Relaxed structures: P-3m1 CaCd2P2(0001) on R-3 ZnGeO3(0001)

4 cells of CaCd2P2(0001) on 3 of ZnGeO3(0001), with [2-1-10] along [10-10]; the film is strained by +0.5% and +0.5% in the plane and −0.3% along its normal. The learned potential PET-MAD placed the film on the substrate, for up to three pairs of terminations. DFT then relaxed up to 6 Å on each side of the interface, with the rest of the substrate held and the rest of the film rigid, and the same atoms of each slab alone.

The interface (16 Ca, 32 Cd, 24 Ge, 72 O, 32 P and 24 Zn atoms), relaxed in r2SCAN+rVV10:
200
Lattice="0 8.6005 0 -7.4482 -4.3002 0 0 0 57.6" pbc="T T F"
Zn -4.964 -0.001 6.706
Zn -7.447 4.299 6.706
Zn -2.481 4.299 6.706
O -5.872 -1.62 6.985
O -3.107 0.025 6.982
O -5.917 1.595 6.982
O -0.952 1.595 6.982
O -3.389 2.681 6.985
O -5.59 4.325 6.982
O -0.625 4.325 6.982
O -3.434 5.895 6.982
O -0.906 6.981 6.985
Ge -2.483 -1.434 7.941
Ge -4.966 2.866 7.941
Ge -0.001 2.866 7.941
Ge -4.966 -2.868 8.099
Ge -2.483 1.432 8.099
Ge 0 5.733 8.099
O -6.582 -2.705 9.092
O -4.015 -1.551 9.093
O -6.782 -0.047 9.093
O -1.817 -0.047 9.093
O -4.099 1.595 9.092
O -6.498 2.75 9.093
O -1.532 2.75 9.093
O -4.3 4.253 9.093
O -1.616 5.896 9.092
Zn -4.965 -0.001 9.913
Zn -2.482 4.299 9.913
Zn 0.001 8.599 9.913
Zn -2.483 -1.433 10.808
Zn -4.965 2.867 10.808
Zn 0 2.867 10.808
O -5.615 -1.367 11.595
O -3.457 0.121 11.595
O -5.824 1.246 11.595
O -0.859 1.246 11.595
O -3.132 2.933 11.595
O -5.94 4.421 11.595
O -0.974 4.421 11.595
O -3.342 5.546 11.595
O -0.65 7.234 11.595
Ge -4.965 -2.867 12.504
Ge -2.483 1.433 12.504
Ge 0 5.734 12.504
Ge -4.965 0 12.801
Ge 0 0 12.801
Ge -2.483 4.3 12.801
O -6.474 -2.988 13.709
O -4.316 -1.5 13.709
O -6.589 0.187 13.709
O -1.624 0.187 13.709
O -3.991 1.313 13.709
O -6.798 2.8 13.709
O -1.833 2.8 13.709
O -4.107 4.487 13.709
O -1.509 5.613 13.709
Zn -2.483 -1.433 14.486
Zn -4.965 2.867 14.486
Zn 0 2.867 14.486
Zn -4.965 -2.867 15.414
Zn -2.483 1.433 15.414
Zn 0 5.734 15.414
O -5.94 -1.313 16.191
O -3.342 -0.187 16.191
O -5.615 1.5 16.191
O -0.65 1.5 16.191
O -3.457 2.988 16.191
O -5.824 4.113 16.191
O -0.859 4.113 16.191
O -3.132 5.8 16.191
O -0.974 7.288 16.191
Ge -4.965 0 17.099
Ge 0 0 17.099
Ge -2.483 4.3 17.099
Ge -2.483 -1.433 17.396
Ge -4.965 2.867 17.396
Ge 0 2.867 17.396
O -6.798 -2.933 18.305
O -4.107 -1.246 18.305
O -6.474 -0.121 18.305
O -1.509 -0.121 18.305
O -4.316 1.367 18.305
O -6.589 3.054 18.305
O -1.624 3.054 18.305
O -3.991 4.179 18.305
O -1.833 5.667 18.305
Zn 0 5.734 19.017
Zn -4.966 -2.867 19.087
Zn -2.483 1.434 19.088
Zn -7.435 -4.276 20.024
Zn -4.954 -0.024 20.023
Zn -2.513 4.301 20.023
O -5.905 1.555 20.724
O -0.671 4.337 20.726
O -0.879 7.011 20.725
O -5.842 -1.625 20.812
O -3.131 0.068 20.837
O -0.977 1.56 20.838
O -3.347 2.674 20.835
O -5.604 4.358 20.812
O -3.454 5.872 20.813
Ge -2.47 -1.421 21.745
Ge -4.966 2.85 21.744
Ge -0.017 2.876 21.746
Ge -0.002 5.735 21.832
Ge -4.968 -2.865 21.991
Ge -2.485 1.434 22.024
O -6.858 -0.013 22.82
O -6.492 2.671 22.817
O -1.552 5.946 22.819
O -6.592 -2.709 22.918
O -4.018 -1.538 22.92
O -4.292 4.25 22.916
O -1.79 -0.043 22.955
O -4.114 1.571 22.951
O -1.55 2.773 22.954
Zn -5.132 -0.016 23.648
Zn -7.353 4.167 23.646
Zn -2.416 4.449 23.642
Cd -2.928 -0.889 25.035
Cd -0.263 2.206 25.043
Cd -4.274 2.988 25.034
Cd -0.005 5.731 25.533
P -5.859 -0.563 25.893
P -6.523 3.808 25.892
P -2.535 5.337 25.891
P -2.502 1.435 26.115
Ca -4.973 -2.864 27.546
Ca -1.248 -0.627 27.803
Ca -4.902 1.395 27.806
Ca -1.323 3.543 27.81
P -7.437 -2.849 29.418
P -3.729 -0.729 29.419
P -3.748 3.6 29.419
P -0.007 5.741 29.381
Cd -6.216 -0.714 30.255
Cd -2.491 1.437 30.255
Cd -6.216 3.587 30.255
Cd -2.491 5.737 30.255
Cd -3.731 -0.713 32.184
Cd -0.007 1.438 32.184
Cd -3.731 3.588 32.184
Cd -0.007 5.738 32.184
P -6.214 -0.712 33.038
P -2.49 1.438 33.038
P -6.214 3.588 33.038
P -2.49 5.738 33.038
Ca -4.974 -2.863 34.714
Ca -1.25 -0.713 34.714
Ca -4.974 1.437 34.714
Ca -1.25 3.587 34.714
P -3.733 -0.711 36.391
P -0.009 1.439 36.391
P -3.733 3.589 36.391
P -0.009 5.739 36.391
Cd -6.216 -0.714 37.243
Cd -2.491 1.437 37.243
Cd -6.216 3.587 37.243
Cd -2.491 5.737 37.243
Cd -3.731 -0.713 39.172
Cd -0.007 1.438 39.172
Cd -3.731 3.588 39.172
Cd -0.007 5.738 39.172
P -6.214 -0.712 40.026
P -2.49 1.438 40.026
P -6.214 3.588 40.026
P -2.49 5.738 40.026
Ca -4.974 -2.863 41.702
Ca -1.25 -0.713 41.702
Ca -4.974 1.437 41.702
Ca -1.25 3.587 41.702
P -3.733 -0.711 43.379
P -0.009 1.439 43.379
P -3.733 3.589 43.379
P -0.009 5.739 43.379
Cd -6.216 -0.714 44.23
Cd -2.491 1.437 44.23
Cd -6.216 3.587 44.23
Cd -2.491 5.737 44.23
Cd -3.731 -0.713 46.159
Cd -0.007 1.438 46.159
Cd -3.731 3.588 46.159
Cd -0.007 5.738 46.159
P -6.214 -0.712 46.99
P -2.49 1.438 46.99
P -6.214 3.588 46.99
P -2.49 5.738 46.99
Ca -4.973 -2.862 48.644
Ca -1.248 -0.712 48.644
Ca -4.973 1.438 48.644
Ca -1.248 3.588 48.644
P -3.734 -0.71 50.423
P -0.009 1.44 50.423
P -3.734 3.59 50.423
P -0.009 5.74 50.423
Cd -6.216 -0.711 50.947
Cd -2.491 1.44 50.947
Cd -6.216 3.59 50.947
Cd -2.491 5.74 50.947

The strained slab of P-3m1 CaCd2P2(0001) alone (16 Ca, 32 Cd and 32 P atoms), relaxed in r2SCAN+rVV10:
80
Lattice="0 8.6005 0 -7.4482 -4.3002 0 0 0 40.32" pbc="T T F"
Cd -3.736 -0.715 7.385
Cd -0.012 1.435 7.386
Cd -3.736 3.585 7.386
Cd -0.012 5.735 7.385
P -6.221 -0.719 7.935
P -2.497 1.431 7.935
P -6.221 3.582 7.935
P -2.497 5.732 7.935
Ca -4.976 -2.864 9.701
Ca -1.252 -0.714 9.701
Ca -4.976 1.436 9.701
Ca -1.252 3.586 9.701
P -3.731 -0.71 11.371
P -0.007 1.44 11.371
P -3.731 3.59 11.371
P -0.007 5.74 11.371
Cd -6.216 -0.714 12.209
Cd -2.492 1.437 12.209
Cd -6.216 3.587 12.209
Cd -2.492 5.737 12.209
Cd -3.732 -0.713 14.138
Cd -0.008 1.438 14.138
Cd -3.732 3.588 14.138
Cd -0.008 5.738 14.138
P -6.214 -0.713 14.992
P -2.49 1.437 14.992
P -6.214 3.588 14.992
P -2.49 5.738 14.992
Ca -4.974 -2.863 16.669
Ca -1.25 -0.713 16.669
Ca -4.974 1.437 16.669
Ca -1.25 3.587 16.669
P -3.733 -0.711 18.345
P -0.009 1.439 18.345
P -3.733 3.589 18.345
P -0.009 5.739 18.345
Cd -6.216 -0.714 19.197
Cd -2.492 1.437 19.197
Cd -6.216 3.587 19.197
Cd -2.492 5.737 19.197
Cd -3.732 -0.713 21.126
Cd -0.008 1.438 21.126
Cd -3.732 3.588 21.126
Cd -0.008 5.738 21.126
P -6.214 -0.713 21.98
P -2.49 1.437 21.98
P -6.214 3.588 21.98
P -2.49 5.738 21.98
Ca -4.974 -2.863 23.656
Ca -1.25 -0.713 23.656
Ca -4.974 1.437 23.656
Ca -1.25 3.587 23.656
P -3.733 -0.711 25.333
P -0.009 1.439 25.333
P -3.733 3.589 25.333
P -0.009 5.739 25.333
Cd -6.216 -0.714 26.184
Cd -2.492 1.437 26.184
Cd -6.216 3.587 26.184
Cd -2.492 5.737 26.184
Cd -3.732 -0.713 28.113
Cd -0.008 1.438 28.113
Cd -3.732 3.588 28.113
Cd -0.008 5.738 28.113
P -6.214 -0.712 28.945
P -2.49 1.438 28.945
P -6.214 3.588 28.945
P -2.49 5.738 28.945
Ca -4.973 -2.862 30.598
Ca -1.249 -0.712 30.598
Ca -4.973 1.438 30.598
Ca -1.249 3.588 30.598
P -3.734 -0.71 32.377
P -0.01 1.44 32.377
P -3.734 3.59 32.377
P -0.01 5.74 32.377
Cd -6.216 -0.711 32.901
Cd -2.492 1.44 32.901
Cd -6.216 3.59 32.901
Cd -2.492 5.74 32.901
